Crystal record: V6CuCo (Pm-3)

V6CuCo was modelled from V6RuCo (Pm-3; itself a constructed crystal) by replacing Ru by Cu.

Method
Structure relaxed by r2SCAN in the program VASP. Also run on that structure: rev-vdW-DF2 (VASP). Relaxed separately: PBEsol (Quantum ESPRESSO) and the machine-learned potential SevenNet-l3i5.

Computing times, on virtual CPUs of a shared AMD EPYC server
Method | k-points | One run
r2SCAN (VASP) | 8×8×8 | not given
PBEsol (Quantum ESPRESSO) | 8×8×8 | 2.2 min on 4 CPUs
rev-vdW-DF2 (VASP) | 8×8×8 | not given
SevenNet-l3i5 | n/a | under 1 s on 1 CPU
One run is the wall time to compute the 8-atom cell from scratch, at fixed geometry with those k-points, plus any analysis of its bands, orbitals and charges, which differs between methods.

The properties listed below are for a state with no moment on Co. The density of states is a broadened average over interpolated bands, and can be 20% or more from the value at the Fermi level itself. A review of the runs doubts the density of states, as the average over energy may be far from the value at the Fermi level itself, and can even change the other way.

Structure
Cubic, Pm-3 (No. 200), with a = 4.649 Å
V 6f (0, 1/2, 0.247)
Co 1a (0, 0, 0)
Cu 1b (1/2, 1/2, 1/2)

Stability
At 0 K, SevenNet-l3i5 finds no imaginary vibration in a supercell of 64 atoms.

Properties
Property | Method and value
Formation energy (eV/atom) | r2SCAN gives −0.061, PBEsol gives −0.099, SevenNet-l3i5 gives −0.104
Volume per atom (Å³) | r2SCAN gives 12.56, PBEsol gives 12.28, SevenNet-l3i5 gives 12.72
Bulk modulus (GPa) | SevenNet-l3i5 gives 193
Density of states at E_F (states/eV per atom) | r2SCAN gives 1.01, PBEsol gives 1.08, rev-vdW-DF2 gives 1.11

It has no band gap in r2SCAN, and the states at the Fermi level are mainly V d.